Relaxed structures from a DFT study of an adlayer of CH3 on Al-terminated RuAl(100)

They can include metastable forms and reference structures, such as a clean host or a free molecule. Learned potentials proposed many of the starting structures, and made any amorphous part.

A slab (Al48C11H33Ru36), relaxed in rev-vdW-DF2 with the first 48 atoms held:
128
Lattice="10.7907 0 0 -4.1503 9.9606 0 0 0 25" pbc="T T F"
Al 0 0 6
Al 4.15 0.83 6
Al 8.3 1.66 6
Al 1.66 2.49 6
Al 5.81 3.32 6
Al -0.83 4.15 6
Al 3.32 4.98 6
Al 7.471 5.81 6
Al 0.83 6.64 6
Al 4.98 7.471 6
Al -1.66 8.3 6
Al 2.49 9.131 6
Ru 2.075 0.415 7.496
Ru 6.225 1.245 7.496
Ru -0.415 2.075 7.496
Ru 3.735 2.905 7.496
Ru 7.886 3.735 7.496
Ru 1.245 4.565 7.496
Ru 5.395 5.395 7.496
Ru -1.245 6.225 7.496
Ru 2.905 7.056 7.496
Ru 7.055 7.886 7.496
Ru 0.415 8.716 7.496
Ru 4.565 9.546 7.496
Al 0 0 8.993
Al 4.15 0.83 8.993
Al 8.3 1.66 8.993
Al 1.66 2.49 8.993
Al 5.81 3.32 8.993
Al -0.83 4.15 8.993
Al 3.32 4.98 8.993
Al 7.471 5.81 8.993
Al 0.83 6.64 8.993
Al 4.98 7.471 8.993
Al -1.66 8.3 8.993
Al 2.49 9.131 8.993
Ru 2.075 0.415 10.489
Ru 6.225 1.245 10.489
Ru -0.415 2.075 10.489
Ru 3.735 2.905 10.489
Ru 7.886 3.735 10.489
Ru 1.245 4.565 10.489
Ru 5.395 5.395 10.489
Ru -1.245 6.225 10.489
Ru 2.905 7.056 10.489
Ru 7.055 7.886 10.489
Ru 0.415 8.716 10.489
Ru 4.565 9.546 10.489
Al 4.159 0.878 11.982
Al 8.293 1.664 12.004
Al 1.655 2.48 11.998
Al 5.814 3.317 12.028
Al -0.823 4.133 11.986
Al 3.326 4.976 11.983
Al 7.429 5.784 11.981
Al 0.827 6.642 11.958
Al 4.987 7.478 11.998
Al -1.664 8.303 11.972
Al 2.509 9.131 11.986
Al -4.143 9.955 12.01
Ru -1.308 6.203 13.439
Ru 0.412 8.781 13.439
Ru 2.114 0.404 13.492
Ru 6.23 1.217 13.527
Ru -0.424 2.067 13.511
Ru 3.712 2.93 13.525
Ru 7.913 3.741 13.527
Ru 1.26 4.549 13.485
Ru 5.363 5.407 13.526
Ru 2.926 7.048 13.485
Ru 7.08 7.853 13.492
Ru 4.568 9.556 13.511
Al 0.792 6.665 14.678
Al 1.62 2.473 15.048
Al 5.826 3.309 15.017
Al -0.805 4.185 15.03
Al 4.98 7.512 15.048
Al -1.591 8.255 14.984
Al 2.468 9.094 15.031
Al -4.095 9.923 14.995
Al 4.141 0.901 15.071
Al 8.313 1.651 15.07
Al 3.313 4.985 15.081
Al 7.401 5.791 15.071
C -0.632 4.7 16.945
H -0.066 7.242 16.887
C -0.985 7.853 16.852
C 2.06 8.742 16.948
C -3.54 9.548 16.869
C 8.514 1.517 17.047
C 1.215 2.473 17.003
C 6.041 3.161 16.984
C 4.822 7.878 17.005
H -3.502 8.466 16.998
H -2.526 9.924 17.001
C 3.987 1.098 17.058
H 0.165 2.204 17.145
H 0.396 5.036 17.144
C 3.257 5.021 17.073
C 7.165 5.85 17.059
H 2.139 7.664 17.149
H -1.281 5.541 17.155
H 1.036 9.024 17.159
H 4.674 8.951 17.152
H 9.393 0.929 17.316
H 6.042 2.114 17.27
H 3.808 2.151 17.291
H 7.008 3.563 17.274
H 6.126 5.609 17.294
H 1.363 3.458 17.44
H -1.731 7.297 17.423
H 3.964 7.367 17.436
H -0.762 8.755 17.424
H 3.162 0.531 17.492
H 7.644 1.04 17.511
H 8.624 2.504 17.509
H 3.181 4.011 17.488
H 4.162 5.473 17.489
H 2.4 5.596 17.463
H 7.373 6.828 17.497
H 4.891 0.801 17.592
H 1.812 1.772 17.58
H 5.265 3.677 17.556
H 7.79 5.127 17.587
H 5.695 7.587 17.582
H -0.858 3.91 17.67
H 2.707 9.252 17.67
H -4.145 9.951 17.689

A slab (Al48C11H33Ru36), relaxed in rev-vdW-DF2 with the first 48 atoms held:
128
Lattice="10.7907 0 0 -4.1503 9.9606 0 0 0 25" pbc="T T F"
Al 0 0 6
Al 4.15 0.83 6
Al 8.3 1.66 6
Al 1.66 2.49 6
Al 5.81 3.32 6
Al -0.83 4.15 6
Al 3.32 4.98 6
Al 7.471 5.81 6
Al 0.83 6.64 6
Al 4.98 7.471 6
Al -1.66 8.3 6
Al 2.49 9.131 6
Ru 2.075 0.415 7.496
Ru 6.225 1.245 7.496
Ru -0.415 2.075 7.496
Ru 3.735 2.905 7.496
Ru 7.886 3.735 7.496
Ru 1.245 4.565 7.496
Ru 5.395 5.395 7.496
Ru -1.245 6.225 7.496
Ru 2.905 7.056 7.496
Ru 7.055 7.886 7.496
Ru 0.415 8.716 7.496
Ru 4.565 9.546 7.496
Al 0 0 8.993
Al 4.15 0.83 8.993
Al 8.3 1.66 8.993
Al 1.66 2.49 8.993
Al 5.81 3.32 8.993
Al -0.83 4.15 8.993
Al 3.32 4.98 8.993
Al 7.471 5.81 8.993
Al 0.83 6.64 8.993
Al 4.98 7.471 8.993
Al -1.66 8.3 8.993
Al 2.49 9.131 8.993
Ru 2.075 0.415 10.489
Ru 6.225 1.245 10.489
Ru -0.415 2.075 10.489
Ru 3.735 2.905 10.489
Ru 7.886 3.735 10.489
Ru 1.245 4.565 10.489
Ru 5.395 5.395 10.489
Ru -1.245 6.225 10.489
Ru 2.905 7.056 10.489
Ru 7.055 7.886 10.489
Ru 0.415 8.716 10.489
Ru 4.565 9.546 10.489
Al 0.016 0.072 11.97
Al 4.145 0.839 12.01
Al 8.287 1.668 12.012
Al 1.658 2.495 12.035
Al 5.817 3.26 11.991
Al -0.842 4.142 11.994
Al 3.257 4.94 11.978
Al 7.473 5.805 11.956
Al 0.826 6.655 12.003
Al 4.975 7.47 11.956
Al -1.602 8.314 11.988
Al 2.512 9.126 12.005
Ru 5.33 5.325 13.386
Ru 7.087 7.965 13.374
Ru 2.082 0.401 13.542
Ru 6.223 1.201 13.543
Ru -0.446 2.099 13.538
Ru 3.745 2.905 13.549
Ru 7.867 3.752 13.519
Ru 1.185 4.595 13.533
Ru -1.248 6.218 13.496
Ru 2.937 7.012 13.477
Ru 0.457 8.744 13.527
Ru 4.634 9.542 13.478
Al 7.356 5.899 14.729
Al 5.096 7.403 14.842
Al 8.277 1.659 15.048
Al 1.645 2.506 15.036
Al -1.652 8.271 15.015
Al 2.623 9.061 15.012
Al 0.024 0.046 15.075
Al 4.148 0.828 15.098
Al 5.822 3.303 15.066
Al -0.885 4.173 15.094
Al 3.24 4.953 15.052
Al 0.84 6.703 15.05
C 5.968 6.59 16.526
H 6.978 6.143 16.701
H 5.292 5.803 16.84
C 3.402 8.65 16.815
H 3.523 7.564 16.913
C -1.928 7.787 16.933
H 4.394 9.106 16.887
C 8.019 1.552 17.024
C 1.396 2.569 17.005
C 5.944 3.566 17.048
C 0.879 7.178 17
C 4.215 0.769 17.092
C -1.097 4.329 17.072
C 3.101 5.009 17.054
H -1.667 6.735 17.084
H 0.629 8.238 17.111
C -4.057 9.89 17.078
H 7.027 1.132 17.219
H 0.419 2.157 17.233
H -2.961 7.918 17.228
H 6.888 4.055 17.316
H 8.736 4.797 17.348
H 2.054 5.181 17.305
H 5.954 7.383 17.283
H 1.136 0.001 17.405
H 1.382 3.584 17.387
H 1.855 7.033 17.449
H 3.379 0.191 17.506
H 5.146 0.321 17.47
H 10.362 0.76 17.547
H 8.73 0.911 17.539
H 4.145 1.78 17.511
H 8.058 2.532 17.491
H 3.365 4.034 17.474
H 5.142 4.162 17.474
H -0.299 4.925 17.525
H 6.307 8.988 17.523
H 2.144 1.996 17.562
H 5.923 2.61 17.57
H -1.066 3.355 17.565
H 3.671 5.777 17.592
H 0.164 6.617 17.602
H -1.321 8.37 17.634
H 2.829 8.982 17.693

A slab (Al48C11H33Ru36), relaxed in rev-vdW-DF2 with the first 48 atoms held:
128
Lattice="10.7907 0 0 -4.1503 9.9606 0 0 0 25" pbc="T T F"
Al 0 0 6
Al 4.15 0.83 6
Al 8.3 1.66 6
Al 1.66 2.49 6
Al 5.81 3.32 6
Al -0.83 4.15 6
Al 3.32 4.98 6
Al 7.471 5.81 6
Al 0.83 6.64 6
Al 4.98 7.471 6
Al -1.66 8.3 6
Al 2.49 9.131 6
Ru 2.075 0.415 7.496
Ru 6.225 1.245 7.496
Ru -0.415 2.075 7.496
Ru 3.735 2.905 7.496
Ru 7.886 3.735 7.496
Ru 1.245 4.565 7.496
Ru 5.395 5.395 7.496
Ru -1.245 6.225 7.496
Ru 2.905 7.056 7.496
Ru 7.055 7.886 7.496
Ru 0.415 8.716 7.496
Ru 4.565 9.546 7.496
Al 0 0 8.993
Al 4.15 0.83 8.993
Al 8.3 1.66 8.993
Al 1.66 2.49 8.993
Al 5.81 3.32 8.993
Al -0.83 4.15 8.993
Al 3.32 4.98 8.993
Al 7.471 5.81 8.993
Al 0.83 6.64 8.993
Al 4.98 7.471 8.993
Al -1.66 8.3 8.993
Al 2.49 9.131 8.993
Ru 2.075 0.415 10.489
Ru 6.225 1.245 10.489
Ru -0.415 2.075 10.489
Ru 3.735 2.905 10.489
Ru 7.886 3.735 10.489
Ru 1.245 4.565 10.489
Ru 5.395 5.395 10.489
Ru -1.245 6.225 10.489
Ru 2.905 7.056 10.489
Ru 7.055 7.886 10.489
Ru 0.415 8.716 10.489
Ru 4.565 9.546 10.489
Al -0.835 4.154 11.941
Al 4.148 0.832 11.999
Al 8.247 1.617 11.978
Al 1.658 2.492 11.982
Al 5.786 3.31 12.009
Al 3.361 4.977 11.985
Al 7.474 5.808 11.998
Al 0.849 6.706 11.978
Al 4.979 7.471 12.006
Al -1.66 8.327 12.009
Al 2.5 9.124 12.034
Al -4.132 9.925 11.985
Ru -0.475 2.025 13.397
Ru 1.269 4.64 13.397
Ru 2.075 0.456 13.53
Ru 6.191 1.243 13.542
Ru 3.698 2.89 13.53
Ru 7.887 3.69 13.454
Ru 5.41 5.396 13.514
Ru -1.203 6.242 13.454
Ru 2.927 7.021 13.539
Ru 7.061 7.872 13.514
Ru 0.404 8.748 13.542
Ru 4.605 9.539 13.539
Al -0.783 4.119 14.722
Al 1.524 2.581 14.91
Al 5.798 3.338 15.043
Al 7.533 5.769 14.96
Al -1.682 8.305 15.043
Al 2.519 9.112 15.043
Al 0.036 0.014 15.056
Al 4.135 0.84 15.109
Al 8.239 1.627 15.052
Al 3.321 4.942 15.056
Al 0.837 6.709 15.051
Al 5.014 7.448 15.077
C 0.472 3.281 16.54
H -0.555 2.881 16.6
H 0.445 4.383 16.601
H 8.345 4.164 16.741
C 8.302 5.258 16.726
H -1.463 5.64 16.74
C 0.315 0.388 17.008
C 5.843 3.693 17.01
C 3.083 4.539 17.008
C -1.989 8.129 17.01
C 2.737 8.967 17.014
C 4.112 0.856 17.104
C 8.205 1.678 17.062
C 0.779 6.721 17.061
C 5.265 7.281 17.051
H 1.362 0.674 17.167
H 3.225 3.463 17.166
H 5.694 4.763 17.177
H -3.034 7.852 17.179
H 6.153 6.691 17.306
H 2.741 7.922 17.311
H 3.703 9.365 17.31
H -0.295 1.197 17.394
H 7.167 1.531 17.377
H 2.101 4.788 17.393
H 0.517 7.736 17.377
H 8.774 0.85 17.481
H 5.03 1.302 17.502
H 3.265 1.421 17.525
H 0.919 2.984 17.503
H 5.052 3.166 17.543
H 6.783 3.423 17.479
H 1.763 6.513 17.479
H 4.403 6.801 17.526
H -1.377 7.367 17.48
H 5.375 8.262 17.525
H -1.809 9.063 17.541
H -0.095 9.798 17.502
H 8.571 2.587 17.556
H 3.814 5.053 17.637
H 0.08 6.034 17.556
H 1.962 9.484 17.588
H 6.765 9.475 17.637
H 7.832 5.571 17.67

A slab (Al48C11H33Ru36), relaxed in rev-vdW-DF2 with the first 48 atoms held:
128
Lattice="10.7907 0 0 -4.1503 9.9606 0 0 0 25" pbc="T T F"
Al 0 0 6
Al 4.15 0.83 6
Al 8.3 1.66 6
Al 1.66 2.49 6
Al 5.81 3.32 6
Al -0.83 4.15 6
Al 3.32 4.98 6
Al 7.471 5.81 6
Al 0.83 6.64 6
Al 4.98 7.471 6
Al -1.66 8.3 6
Al 2.49 9.131 6
Ru 2.075 0.415 7.496
Ru 6.225 1.245 7.496
Ru -0.415 2.075 7.496
Ru 3.735 2.905 7.496
Ru 7.886 3.735 7.496
Ru 1.245 4.565 7.496
Ru 5.395 5.395 7.496
Ru -1.245 6.225 7.496
Ru 2.905 7.056 7.496
Ru 7.055 7.886 7.496
Ru 0.415 8.716 7.496
Ru 4.565 9.546 7.496
Al 0 0 8.993
Al 4.15 0.83 8.993
Al 8.3 1.66 8.993
Al 1.66 2.49 8.993
Al 5.81 3.32 8.993
Al -0.83 4.15 8.993
Al 3.32 4.98 8.993
Al 7.471 5.81 8.993
Al 0.83 6.64 8.993
Al 4.98 7.471 8.993
Al -1.66 8.3 8.993
Al 2.49 9.131 8.993
Ru 2.075 0.415 10.489
Ru 6.225 1.245 10.489
Ru -0.415 2.075 10.489
Ru 3.735 2.905 10.489
Ru 7.886 3.735 10.489
Ru 1.245 4.565 10.489
Ru 5.395 5.395 10.489
Ru -1.245 6.225 10.489
Ru 2.905 7.056 10.489
Ru 7.055 7.886 10.489
Ru 0.415 8.716 10.489
Ru 4.565 9.546 10.489
Al 0.016 0.014 12.012
Al 4.151 0.89 11.967
Al 8.295 1.665 12.003
Al 1.647 2.497 12.033
Al 5.819 3.32 12.027
Al -0.823 4.143 12.006
Al 3.307 4.921 11.966
Al 7.46 5.792 12.017
Al 0.826 6.639 11.972
Al 5.02 7.489 11.964
Al -1.7 8.277 11.97
Al 2.504 9.133 11.958
Ru 2.981 6.996 13.391
Ru 0.352 8.774 13.38
Ru 2.124 0.387 13.51
Ru 6.225 1.212 13.521
Ru -0.437 2.075 13.536
Ru 3.727 2.907 13.535
Ru 7.908 3.731 13.537
Ru 1.236 4.618 13.546
Ru 5.33 5.415 13.509
Ru -1.231 6.215 13.507
Ru 7.053 7.876 13.502
Ru 4.578 9.553 13.5
Al 2.433 9.015 14.754
Al 0.936 6.813 14.865
Al 1.628 2.494 15.032
Al 5.827 3.307 15.02
Al 7.394 5.799 15.018
Al -1.656 8.23 15.033
Al -4.087 9.952 15.023
Al 4.15 0.879 15.069
Al 8.285 1.627 15.08
Al -0.819 4.182 15.097
Al 3.303 4.933 15.085
Al 4.977 7.529 15.056
C 1.588 7.972 16.531
H 2.476 8.626 16.711
C -1.295 7.678 16.939
H 0.749 8.534 16.924
C -3.611 9.621 16.933
C 1.344 2.482 17.007
C 6.029 3.173 16.994
C 6.879 5.924 16.95
H -0.521 6.908 17.006
C 4.614 7.957 16.988
H 1.556 0.025 17.095
C 4.161 0.841 17.068
C 8.357 1.387 17.058
C -0.825 4.472 17.069
C 3.235 4.929 17.084
H 5.842 5.599 17.062
H 7.195 8.551 17.124
H 4.266 8.991 17.08
H 0.36 2.06 17.222
H 1.835 7.158 17.229
H 6.046 2.134 17.304
H 6.989 3.603 17.273
H 6.921 6.947 17.314
H 7.49 0.817 17.427
H 9.252 0.841 17.354
H 4.037 1.863 17.438
H 1.358 3.49 17.409
H 3.307 3.895 17.435
H 0.114 4.957 17.377
H -1.629 5.139 17.372
H -2.177 7.223 17.38
H 3.854 7.307 17.422
H 3.341 0.252 17.489
H 5.096 0.461 17.502
H 2.087 1.895 17.549
H 2.287 5.32 17.484
H 8.359 2.336 17.601
H -0.911 3.549 17.65
H 5.249 3.689 17.56
H 7.478 5.317 17.634
H 4.047 5.486 17.559
H 5.482 7.888 17.643
H -1.004 8.492 17.61
H 10.707 0.113 17.712

A slab (Al48C12H36Ru36), relaxed in rev-vdW-DF2 with the first 48 atoms held:
132
Lattice="10.7907 0 0 -4.1503 9.9606 0 0 0 25" pbc="T T F"
Al 0 0 6
Al 4.15 0.83 6
Al 8.3 1.66 6
Al 1.66 2.49 6
Al 5.81 3.32 6
Al -0.83 4.15 6
Al 3.32 4.98 6
Al 7.471 5.81 6
Al 0.83 6.64 6
Al 4.98 7.471 6
Al -1.66 8.3 6
Al 2.49 9.131 6
Ru 2.075 0.415 7.496
Ru 6.225 1.245 7.496
Ru -0.415 2.075 7.496
Ru 3.735 2.905 7.496
Ru 7.886 3.735 7.496
Ru 1.245 4.565 7.496
Ru 5.395 5.395 7.496
Ru -1.245 6.225 7.496
Ru 2.905 7.056 7.496
Ru 7.055 7.886 7.496
Ru 0.415 8.716 7.496
Ru 4.565 9.546 7.496
Al 0 0 8.993
Al 4.15 0.83 8.993
Al 8.3 1.66 8.993
Al 1.66 2.49 8.993
Al 5.81 3.32 8.993
Al -0.83 4.15 8.993
Al 3.32 4.98 8.993
Al 7.471 5.81 8.993
Al 0.83 6.64 8.993
Al 4.98 7.471 8.993
Al -1.66 8.3 8.993
Al 2.49 9.131 8.993
Ru 2.075 0.415 10.489
Ru 6.225 1.245 10.489
Ru -0.415 2.075 10.489
Ru 3.735 2.905 10.489
Ru 7.886 3.735 10.489
Ru 1.245 4.565 10.489
Ru 5.395 5.395 10.489
Ru -1.245 6.225 10.489
Ru 2.905 7.056 10.489
Ru 7.055 7.886 10.489
Ru 0.415 8.716 10.489
Ru 4.565 9.546 10.489
Al 0.001 0 11.991
Al 4.149 0.83 11.991
Al 8.301 1.659 11.992
Al 1.659 2.491 11.991
Al 5.811 3.32 11.991
Al -0.831 4.15 11.991
Al 3.321 4.98 11.992
Al 7.47 5.811 11.992
Al 0.831 6.64 11.991
Al 4.979 7.471 11.991
Al -1.659 8.3 11.992
Al 2.49 9.131 11.992
Ru 2.075 0.415 13.488
Ru 6.225 1.245 13.488
Ru -0.415 2.075 13.488
Ru 3.736 2.905 13.488
Ru 7.885 3.735 13.488
Ru 1.244 4.566 13.488
Ru 5.396 5.395 13.488
Ru -1.244 6.225 13.488
Ru 2.905 7.055 13.488
Ru 7.055 7.886 13.488
Ru 0.415 8.715 13.488
Ru 4.566 9.545 13.488
Al 4.14 0.836 15.022
Al 8.309 1.653 15.019
Al 1.651 2.497 15.021
Al 5.82 3.314 15.022
Al -0.84 4.156 15.021
Al 3.329 4.973 15.02
Al 7.462 5.817 15.02
Al 0.84 6.634 15.022
Al 4.97 7.476 15.022
Al -1.651 8.294 15.019
Al 2.481 9.137 15.021
Al -4.14 9.954 15.023
C 3.874 1.009 16.984
C 8.574 1.474 16.98
C 1.388 2.676 16.983
C 6.086 3.138 16.984
C -1.106 4.329 16.983
C 3.594 4.794 16.981
C 7.198 5.996 16.982
C 1.106 6.458 16.984
C 4.704 7.65 16.984
C -1.386 8.114 16.98
C 2.218 9.316 16.982
C -3.874 9.779 16.985
H 1.252 0.228 17.238
H 6.368 0.414 17.233
H 8.572 0.415 17.231
H 2.897 0.602 17.235
H 9.546 1.892 17.235
H 3.89 2.066 17.242
H 6.074 2.081 17.24
H 0.418 2.255 17.24
H 7.062 3.548 17.237
H 1.388 3.734 17.233
H 3.592 3.736 17.231
H 8.707 3.922 17.234
H 4.566 5.212 17.236
H -1.091 5.386 17.242
H 1.094 5.401 17.241
H 6.228 5.576 17.238
H 2.082 6.868 17.238
H -1.389 7.056 17.231
H 7.198 7.055 17.232
H 3.727 7.242 17.236
H -0.414 8.532 17.236
H 4.719 8.707 17.242
H 6.904 8.722 17.241
H 1.248 8.895 17.238
H 10.34 0.31 17.622
H 4.599 0.514 17.62
H 7.842 1.956 17.619
H 2.123 2.196 17.62
H 5.359 3.63 17.622
H -0.381 3.834 17.62
H 2.862 5.276 17.619
H 7.933 5.517 17.619
H 0.379 6.95 17.622
H 5.43 7.156 17.621
H -2.119 8.596 17.619
H 2.953 8.837 17.62

A slab (Al48C12H36Ru36), relaxed in rev-vdW-DF2 with the first 48 atoms held:
132
Lattice="10.7907 0 0 -4.1503 9.9606 0 0 0 25" pbc="T T F"
Al 0 0 6
Al 4.15 0.83 6
Al 8.3 1.66 6
Al 1.66 2.49 6
Al 5.81 3.32 6
Al -0.83 4.15 6
Al 3.32 4.98 6
Al 7.471 5.81 6
Al 0.83 6.64 6
Al 4.98 7.471 6
Al -1.66 8.3 6
Al 2.49 9.131 6
Ru 2.075 0.415 7.496
Ru 6.225 1.245 7.496
Ru -0.415 2.075 7.496
Ru 3.735 2.905 7.496
Ru 7.886 3.735 7.496
Ru 1.245 4.565 7.496
Ru 5.395 5.395 7.496
Ru -1.245 6.225 7.496
Ru 2.905 7.056 7.496
Ru 7.055 7.886 7.496
Ru 0.415 8.716 7.496
Ru 4.565 9.546 7.496
Al 0 0 8.993
Al 4.15 0.83 8.993
Al 8.3 1.66 8.993
Al 1.66 2.49 8.993
Al 5.81 3.32 8.993
Al -0.83 4.15 8.993
Al 3.32 4.98 8.993
Al 7.471 5.81 8.993
Al 0.83 6.64 8.993
Al 4.98 7.471 8.993
Al -1.66 8.3 8.993
Al 2.49 9.131 8.993
Ru 2.075 0.415 10.489
Ru 6.225 1.245 10.489
Ru -0.415 2.075 10.489
Ru 3.735 2.905 10.489
Ru 7.886 3.735 10.489
Ru 1.245 4.565 10.489
Ru 5.395 5.395 10.489
Ru -1.245 6.225 10.489
Ru 2.905 7.056 10.489
Ru 7.055 7.886 10.489
Ru 0.415 8.716 10.489
Ru 4.565 9.546 10.489
Al 4.165 0.824 11.987
Al 8.289 1.67 11.988
Al 1.653 2.487 11.993
Al 5.822 3.317 11.994
Al -0.836 4.159 11.993
Al 3.32 4.973 11.994
Al 7.485 5.804 11.987
Al 0.819 6.651 11.988
Al 4.973 7.468 11.993
Al -1.649 8.297 11.994
Al 2.484 9.139 11.993
Al 6.64 9.953 11.994
Ru 2.085 0.404 13.478
Ru 6.239 1.264 13.511
Ru -0.442 2.07 13.478
Ru 3.74 2.878 13.478
Ru 7.9 3.755 13.511
Ru 1.231 4.568 13.479
Ru 5.405 5.384 13.478
Ru -1.231 6.244 13.511
Ru 2.879 7.05 13.479
Ru 7.06 7.858 13.478
Ru 0.429 8.736 13.511
Ru 4.551 9.549 13.479
Al 4.176 0.839 15.04
Al 8.299 1.686 15.04
Al 1.632 2.467 14.977
Al 3.311 4.947 14.974
Al 7.496 5.819 15.04
Al 0.829 6.666 15.04
Al 4.953 7.448 14.977
Al 6.632 9.927 14.974
Al 5.818 3.345 15.052
Al -0.808 4.167 15.056
Al -1.653 8.326 15.052
Al 2.512 9.147 15.056
C 1.3 2.056 16.889
C 3.059 4.48 16.885
C 4.621 7.037 16.89
C 6.379 9.461 16.885
C 4.386 0.949 17.016
H 0.248 1.804 16.986
C 8.316 1.919 17.017
H 3.232 3.412 16.979
C 5.767 3.633 17.024
C -0.527 4.227 17.03
C 7.707 5.929 17.016
H 3.569 6.784 16.986
C 0.845 6.9 17.017
H 6.553 8.392 16.979
C -1.704 8.613 17.024
C 2.793 9.207 17.03
H 1.87 1.176 17.171
H 5.365 1.379 17.214
H 8.341 2.988 17.216
H 0.487 4.557 17.231
H 2.026 4.665 17.163
H 5.682 4.696 17.22
H 5.19 6.156 17.171
H -2.105 6.36 17.214
H 0.87 7.968 17.216
H 3.807 9.537 17.231
H 5.346 9.645 17.162
H -1.789 9.677 17.22
H 7.419 1.511 17.479
H 9.183 1.475 17.515
H 3.645 1.583 17.511
H 4.924 3.157 17.509
H -0.643 3.264 17.511
H 6.664 3.291 17.53
H -1.19 4.92 17.537
H 7.67 4.946 17.483
H -0.052 6.491 17.479
H 1.712 6.455 17.515
H 6.965 6.563 17.511
H -2.546 8.137 17.509
H 2.677 8.244 17.511
H -0.807 8.271 17.53
H 0.199 9.926 17.483
H 2.13 9.9 17.537
H 0.378 0.009 17.602
H 1.524 2.845 17.603
H 3.698 4.989 17.601
H 4.844 7.825 17.604

A slab (Al48C12H36Ru36), relaxed in rev-vdW-DF2 with the first 48 atoms held:
132
Lattice="10.7907 0 0 -4.1503 9.9606 0 0 0 25" pbc="T T F"
Al 0 0 6
Al 4.15 0.83 6
Al 8.3 1.66 6
Al 1.66 2.49 6
Al 5.81 3.32 6
Al -0.83 4.15 6
Al 3.32 4.98 6
Al 7.471 5.81 6
Al 0.83 6.64 6
Al 4.98 7.471 6
Al -1.66 8.3 6
Al 2.49 9.131 6
Ru 2.075 0.415 7.496
Ru 6.225 1.245 7.496
Ru -0.415 2.075 7.496
Ru 3.735 2.905 7.496
Ru 7.886 3.735 7.496
Ru 1.245 4.565 7.496
Ru 5.395 5.395 7.496
Ru -1.245 6.225 7.496
Ru 2.905 7.056 7.496
Ru 7.055 7.886 7.496
Ru 0.415 8.716 7.496
Ru 4.565 9.546 7.496
Al 0 0 8.993
Al 4.15 0.83 8.993
Al 8.3 1.66 8.993
Al 1.66 2.49 8.993
Al 5.81 3.32 8.993
Al -0.83 4.15 8.993
Al 3.32 4.98 8.993
Al 7.471 5.81 8.993
Al 0.83 6.64 8.993
Al 4.98 7.471 8.993
Al -1.66 8.3 8.993
Al 2.49 9.131 8.993
Ru 2.075 0.415 10.489
Ru 6.225 1.245 10.489
Ru -0.415 2.075 10.489
Ru 3.735 2.905 10.489
Ru 7.886 3.735 10.489
Ru 1.245 4.565 10.489
Ru 5.395 5.395 10.489
Ru -1.245 6.225 10.489
Ru 2.905 7.056 10.489
Ru 7.055 7.886 10.489
Ru 0.415 8.716 10.489
Ru 4.565 9.546 10.489
Al 4.149 0.829 11.992
Al 8.302 1.66 11.993
Al 1.66 2.492 11.991
Al 5.81 3.319 11.99
Al -0.832 4.149 11.992
Al 3.322 4.981 11.993
Al 7.471 5.812 11.991
Al 0.83 6.639 11.99
Al 4.979 7.47 11.992
Al -1.659 8.301 11.993
Al 2.49 9.132 11.991
Al -4.15 9.959 11.99
Ru 2.072 0.417 13.488
Ru 6.224 1.246 13.488
Ru -0.411 2.073 13.489
Ru 3.736 2.904 13.489
Ru 7.882 3.738 13.488
Ru 1.244 4.566 13.488
Ru 5.399 5.393 13.489
Ru -1.244 6.225 13.489
Ru 2.902 7.058 13.488
Ru 7.055 7.886 13.488
Ru 0.419 8.713 13.489
Ru 4.566 9.545 13.489
Al 4.138 0.833 15.018
Al 8.311 1.656 15.015
Al 1.651 2.501 15.025
Al 5.82 3.311 15.027
Al -0.842 4.154 15.018
Al 3.331 4.976 15.015
Al 7.462 5.821 15.025
Al 0.84 6.631 15.027
Al 4.969 7.474 15.018
Al -1.65 8.296 15.015
Al 2.482 9.141 15.025
Al -4.14 9.951 15.027
C 3.868 1.001 16.979
C 8.583 1.483 16.975
C 1.396 2.684 16.988
C 6.08 3.13 16.99
C -1.112 4.321 16.979
C 3.602 4.803 16.975
C 7.206 6.004 16.988
C 1.1 6.45 16.99
C 4.699 7.641 16.979
C -1.378 8.124 16.975
C 2.226 9.324 16.988
C -3.881 9.77 16.99
H 6.356 0.422 17.237
H 8.555 0.428 17.236
H 2.882 0.613 17.222
H 9.566 1.88 17.219
H 3.907 2.055 17.246
H 6.091 2.071 17.242
H 1.376 3.742 17.237
H 3.575 3.748 17.236
H 8.693 3.933 17.222
H 4.585 5.2 17.219
H -1.074 5.375 17.246
H 1.111 5.392 17.242
H -1.405 7.068 17.236
H 7.186 7.062 17.237
H 3.712 7.253 17.222
H -0.395 8.52 17.219
H 4.737 8.695 17.246
H 6.921 8.712 17.242
H 1.232 0.241 17.258
H 0.439 2.243 17.261
H 7.042 3.561 17.258
H 6.249 5.563 17.261
H 2.062 6.882 17.258
H 1.269 8.883 17.261
H 10.315 0.278 17.624
H 4.58 0.484 17.613
H 7.867 1.99 17.612
H 2.148 2.224 17.62
H 5.335 3.598 17.624
H -0.4 3.804 17.613
H 2.886 5.31 17.612
H 7.958 5.545 17.62
H 0.354 6.918 17.624
H 5.41 7.124 17.613
H -2.094 8.63 17.612
H 2.978 8.865 17.62
